Relaxed structures: Fd-3m NdMg2(100) on I4/mmm Y2BiO2(001)

2 cells of NdMg2(100) on 5 of Y2BiO2(001), with [010] along [2-10]; the film is strained by −0.4% and −0.4% in the plane and +0.4% along its normal. The learned potential PET-MAD placed the film on the substrate, for up to three pairs of terminations. DFT then relaxed up to 6 Å on each side of the interface, with the rest of the substrate held and the rest of the film rigid, and the same atoms of each slab alone.

The interface (10 Bi, 24 Mg, 12 Nd, 20 O and 20 Y atoms), relaxed in r2SCAN+rVV10:
86
Lattice="3.8552 7.7103 0 -7.7103 3.8552 0 0 0 38.4" pbc="T T F"
Y -1.931 1.931 7.06
Y -5.786 5.787 7.06
Y -1.931 5.787 7.06
Y 1.924 5.787 7.06
Y -1.931 9.642 7.06
O -3.859 1.931 8.028
O -0.004 1.931 8.028
O -5.785 3.858 8.031
O -1.929 3.858 8.031
O 1.926 3.858 8.031
O -3.859 5.787 8.028
O -0.004 5.787 8.028
O -1.929 7.713 8.031
O 1.926 7.713 8.031
O -3.859 9.642 8.028
Y -3.86 3.856 9.256
Y -0.005 3.856 9.256
Y -3.86 7.712 9.256
Y -0.005 7.712 9.256
Y 3.85 7.712 9.256
Bi -1.928 1.928 11.318
Bi -5.783 5.783 11.318
Bi -1.928 5.783 11.318
Bi 1.928 5.783 11.318
Bi -1.928 9.638 11.318
Y -0.01 0.005 13.391
Y -3.843 3.85 13.471
Y -0.017 3.871 13.453
Y -3.84 7.677 13.453
Y -0.031 7.699 13.456
O -5.804 3.86 14.524
O 1.916 7.695 14.535
O -3.842 9.636 14.514
O -0.012 1.93 14.564
O -1.929 3.865 14.643
O -3.844 5.77 14.629
O -0.017 5.779 14.596
O -5.784 7.701 14.58
O -1.93 7.687 14.638
O -0.024 9.627 14.623
Y -1.925 1.897 15.608
Y -5.793 5.755 15.603
Y 1.964 5.777 15.599
Y -1.983 9.655 15.64
Y -1.913 5.786 15.734
Bi -4.915 3.947 18.037
Bi 3.324 7.735 18.115
Bi 0.301 5.797 18.187
Bi -3.505 8.077 18.2
Bi -1.704 2.948 18.573
Nd -6.16 6.704 19.419
Nd -0.466 8.623 19.381
Mg 2.046 6.138 20.588
Mg -2.797 10.936 20.605
Mg -3.745 4.276 20.704
Mg -0.955 5.198 20.722
Nd -1.356 1.77 21.609
Nd -3.313 7.662 21.711
Mg 1.04 4.215 22.72
Mg -5.729 5.207 22.728
Mg 0.083 7.152 22.736
Mg -0.875 10.004 22.721
Nd -2.323 4.702 23.821
Nd -4.275 10.496 23.844
Mg 0.077 2.314 24.913
Mg -4.743 7.133 24.91
Mg -1.851 8.097 24.913
Mg 1.04 9.06 24.91
Nd -5.224 3.762 26
Nd 0.559 5.689 26
Mg -1.85 3.273 27.107
Mg -2.816 6.171 27.104
Mg 2.967 8.098 27.104
Mg -3.777 9.056 27.107
Nd -6.193 6.651 28.295
Nd -0.41 8.579 28.295
Mg -3.766 4.246 29.283
Mg -0.906 5.198 29.281
Mg 2.017 6.173 29.283
Mg -2.833 10.98 29.281
Nd -1.37 1.833 30.346
Nd -3.298 7.615 30.346
Mg 1.04 4.236 31.37
Mg -5.712 5.209 31.371
Mg 0.07 7.136 31.371
Mg -0.888 10.019 31.37

The strained slab of Fd-3m NdMg2(100) alone (24 Mg and 12 Nd atoms), relaxed in r2SCAN+rVV10:
36
Lattice="3.8552 7.7103 0 -7.7103 3.8552 0 0 0 25.6" pbc="T T F"
Nd -6.206 6.611 7.11
Nd -0.378 8.554 7.106
Mg -3.733 4.223 7.778
Mg -0.923 5.161 7.778
Mg 2.05 6.15 7.775
Mg -2.849 10.942 7.776
Nd -3.291 7.583 8.827
Nd -1.364 1.801 8.881
Mg 1.038 4.21 10.012
Mg -5.707 5.168 10.011
Mg 0.09 7.099 10.012
Mg -0.877 9.997 10.013
Nd -2.33 4.699 11.208
Nd -4.251 10.461 11.208
Mg 0.083 2.28 12.155
Mg -4.736 7.099 12.153
Mg -1.844 8.063 12.155
Mg 1.047 9.026 12.153
Nd -5.217 3.728 13.243
Nd 0.566 5.655 13.243
Mg -1.843 3.239 14.35
Mg -2.809 6.137 14.347
Mg 2.973 8.064 14.347
Mg -3.77 9.022 14.35
Nd -6.186 6.617 15.538
Nd -0.404 8.545 15.538
Mg -3.759 4.212 16.526
Mg -0.899 5.164 16.523
Mg 2.024 6.139 16.526
Mg -2.826 10.946 16.523
Nd -1.364 1.799 17.589
Nd -3.291 7.581 17.589
Mg 1.047 4.202 18.612
Mg -5.706 5.175 18.614
Mg 0.077 7.102 18.614
Mg -0.881 9.985 18.612

The interface (10 Bi, 24 Mg, 12 Nd, 20 O and 20 Y atoms), relaxed in r2SCAN+rVV10:
86
Lattice="3.8552 7.7103 0 -7.7103 3.8552 0 0 0 38.4" pbc="T T F"
Y -1.931 1.931 6.842
Y -5.786 5.787 6.842
Y -1.931 5.787 6.842
Y 1.924 5.787 6.842
Y -1.931 9.642 6.842
O -3.859 1.931 7.81
O -0.004 1.931 7.81
O -5.785 3.858 7.813
O -1.929 3.858 7.813
O 1.926 3.858 7.813
O -3.859 5.787 7.81
O -0.004 5.787 7.81
O -1.929 7.713 7.813
O 1.926 7.713 7.813
O -3.859 9.642 7.81
Y -3.86 3.856 9.038
Y -0.005 3.856 9.038
Y -3.86 7.712 9.038
Y -0.005 7.712 9.038
Y 3.85 7.712 9.038
Bi -1.928 1.928 11.1
Bi -5.783 5.783 11.1
Bi -1.928 5.783 11.1
Bi 1.928 5.783 11.1
Bi -1.928 9.638 11.1
Y 0.013 3.818 13.295
Y -7.698 3.854 13.317
Y -3.849 3.866 13.297
Y -3.864 7.699 13.305
Y 0.01 7.706 13.279
O -3.846 1.928 14.377
O -1.918 3.838 14.392
O -5.765 3.857 14.409
O -3.85 5.786 14.444
O 0.01 5.761 14.351
O -5.788 7.696 14.427
O -1.928 7.7 14.385
O 1.935 7.71 14.396
O -3.853 9.625 14.406
O 0.007 1.913 14.463
Y -1.95 1.918 15.511
Y -5.773 5.775 15.544
Y -1.884 5.769 15.468
Y 1.917 5.785 15.492
Y -1.908 9.624 15.476
Bi -0.006 7.545 17.53
Bi -3.536 11.308 17.748
Bi -3.587 4.042 17.767
Bi -0.401 3.783 17.934
Bi -4.65 8.079 18.032
Mg -1.4 9.586 18.868
Mg -5.922 5.695 19.196
Nd -1.82 1.347 19.544
Nd -2.379 6.449 19.46
Mg 2.055 5.405 20.654
Mg -3.902 3.752 20.911
Mg -2.997 10.828 20.888
Mg -0.605 4.226 20.973
Nd -0.586 8.23 22.156
Nd -6.103 6.033 22.429
Mg -2.728 5.622 22.992
Mg 2.824 7.546 23
Mg -3.813 8.531 23.033
Mg -1.932 2.686 23.067
Nd 0.55 5.116 24.025
Nd -5.295 3.252 24.149
Mg 0.046 1.727 25.267
Mg -4.773 6.546 25.27
Mg -1.882 7.509 25.267
Mg 1.01 8.474 25.27
Nd -2.362 4.144 26.345
Nd -4.289 9.927 26.345
Mg 1.013 3.65 27.464
Mg -5.734 4.617 27.462
Mg 0.049 6.545 27.462
Mg -0.914 9.433 27.464
Nd -1.412 1.267 28.573
Nd -3.339 7.05 28.573
Mg -3.804 3.651 29.666
Mg -0.924 4.615 29.666
Mg 1.979 5.579 29.666
Mg -2.852 10.398 29.666
Nd -6.2 6.034 30.618
Nd -0.418 7.962 30.618
Mg -1.783 2.414 31.601
Mg -3.71 8.197 31.601

The strained slab of Fd-3m NdMg2(100) alone (24 Mg and 12 Nd atoms), relaxed in r2SCAN+rVV10:
36
Lattice="3.8552 7.7103 0 -7.7103 3.8552 0 0 0 25.92" pbc="T T F"
Mg -5.702 4.683 6.666
Mg -0.732 9.049 6.674
Nd -1.291 1.085 7.765
Nd -3.217 6.869 7.765
Mg -3.673 3.507 8.617
Mg -0.773 4.468 8.555
Mg 2.049 5.409 8.556
Mg -2.764 10.236 8.616
Nd -6.11 5.906 9.674
Nd -0.323 7.821 9.68
Mg -1.753 2.546 10.805
Mg -2.712 5.425 10.812
Mg 3.027 7.339 10.812
Mg -3.722 8.314 10.806
Nd -5.15 3.033 11.968
Nd 0.633 4.961 11.987
Mg 0.157 1.565 12.974
Mg -4.661 6.385 12.976
Mg -1.77 7.348 12.974
Mg 1.121 8.312 12.976
Nd -2.25 3.982 14.052
Nd -4.178 9.765 14.052
Mg 1.125 3.489 15.171
Mg -5.622 4.456 15.169
Mg 0.16 6.383 15.169
Mg -0.803 9.271 15.171
Nd -1.3 1.106 16.28
Nd -3.228 6.889 16.28
Mg -3.692 3.49 17.373
Mg -0.812 4.454 17.373
Mg 2.091 5.418 17.373
Mg -2.74 10.237 17.373
Nd -6.089 5.873 18.325
Nd -0.306 7.801 18.325
Mg -1.671 2.253 19.308
Mg -3.599 8.035 19.308

The interface (10 Bi, 24 Mg, 12 Nd, 20 O and 20 Y atoms), relaxed in r2SCAN+rVV10:
86
Lattice="3.8552 7.7103 0 -7.7103 3.8552 0 0 0 38.4" pbc="T T F"
Y -1.931 1.931 7.005
Y -5.786 5.787 7.005
Y -1.931 5.787 7.005
Y 1.924 5.787 7.005
Y -1.931 9.642 7.005
O -3.859 1.931 7.974
O -0.004 1.931 7.974
O -5.785 3.858 7.976
O -1.929 3.858 7.976
O 1.926 3.858 7.976
O -3.859 5.787 7.974
O -0.004 5.787 7.974
O -1.929 7.713 7.976
O 1.926 7.713 7.976
O -3.859 9.642 7.974
Y -3.86 3.856 9.201
Y -0.005 3.856 9.201
Y -3.86 7.712 9.201
Y -0.005 7.712 9.201
Y 3.85 7.712 9.201
Bi -1.928 1.928 11.263
Bi -5.783 5.783 11.263
Bi -1.928 5.783 11.263
Bi 1.928 5.783 11.263
Bi -1.928 9.638 11.263
Y 0.006 0.038 13.401
Y -0.026 3.907 13.384
Y -3.822 7.695 13.376
Y -3.857 3.834 13.476
Y 0.023 7.78 13.471
O 1.931 3.873 14.415
O -3.834 9.649 14.435
O -0.004 1.977 14.482
O -3.848 5.775 14.531
O 0.002 5.835 14.524
O -5.782 3.876 14.564
O -1.93 3.871 14.576
O -1.908 7.737 14.555
O 1.944 7.758 14.575
O -3.843 1.949 14.757
Y 1.968 5.756 15.549
Y -1.924 5.808 15.623
Y -5.805 5.865 15.586
Y -2.02 9.658 15.639
Y -1.818 1.966 15.685
Bi -7.617 3.878 17.628
Bi -3.881 7.645 17.553
Bi 0 4.184 17.727
Mg 2.072 5.763 19.052
Bi -3.398 3.713 19.169
Mg -5.954 6.052 19.377
Mg -1.219 1.429 19.684
Mg -2.794 6.637 19.837
Bi -0.211 7.832 19.777
Nd -2.495 10.251 20.307
Nd -0.544 4.456 20.904
Mg -4.887 7.945 21.767
Mg -3.035 2.114 21.89
Mg -4.06 4.991 21.871
Mg 1.85 6.99 21.856
Nd 0.407 1.622 22.88
Nd -1.556 7.453 22.887
Mg -4.935 3.099 24.007
Mg -2.035 4.056 24.023
Mg 0.883 5.028 24.011
Mg -3.915 9.857 23.958
Nd -4.429 6.475 25.138
Nd 1.353 8.403 25.138
Mg -0.093 3.102 26.223
Mg -6.84 4.065 26.221
Mg -1.057 5.992 26.221
Mg -2.021 8.885 26.223
Nd -3.468 3.585 27.308
Nd 2.315 5.512 27.308
Mg -1.059 1.175 28.408
Mg -5.883 5.989 28.406
Mg -2.986 6.957 28.408
Mg -0.1 7.917 28.406
Nd -0.583 4.547 29.554
Nd -2.511 10.33 29.554
Mg -3 2.152 30.627
Mg -3.951 5.01 30.626
Mg 1.832 6.937 30.626
Mg -4.928 7.935 30.627
Nd 0.379 1.646 31.402
Nd -1.548 7.429 31.402

The strained slab of Fd-3m NdMg2(100) alone (24 Mg and 12 Nd atoms), relaxed in r2SCAN+rVV10:
36
Lattice="3.8552 7.7103 0 -7.7103 3.8552 0 0 0 25.6" pbc="T T F"
Mg -0.872 0.506 7.012
Mg -5.765 5.3 7.014
Mg -2.799 6.289 7.012
Mg 0.017 7.228 7.014
Nd -0.427 3.866 8.093
Nd -2.354 9.649 8.093
Mg -2.846 1.487 9.072
Mg -3.791 4.323 9.072
Mg 1.992 6.25 9.072
Mg -4.773 7.27 9.072
Nd -7.175 4.835 10.037
Nd -1.392 6.763 10.037
Mg -4.77 2.422 11.252
Mg -1.865 3.391 11.252
Mg 1.013 4.35 11.252
Mg -3.792 9.174 11.252
Nd -4.279 5.799 12.355
Nd 1.504 7.727 12.355
Mg 0.058 2.426 13.44
Mg -6.689 3.389 13.438
Mg -0.906 5.316 13.438
Mg -1.87 8.209 13.44
Nd -3.317 2.909 14.525
Nd -5.245 8.691 14.525
Mg -0.908 0.499 15.625
Mg -5.732 5.314 15.623
Mg -2.835 6.282 15.625
Mg 0.05 7.241 15.623
Nd -0.432 3.871 16.771
Nd -2.36 9.654 16.771
Mg -2.849 1.476 17.844
Mg -3.8 4.334 17.843
Mg 1.983 6.261 17.843
Mg -4.777 7.259 17.844
Nd -7.18 4.825 18.619
Nd -1.398 6.753 18.619
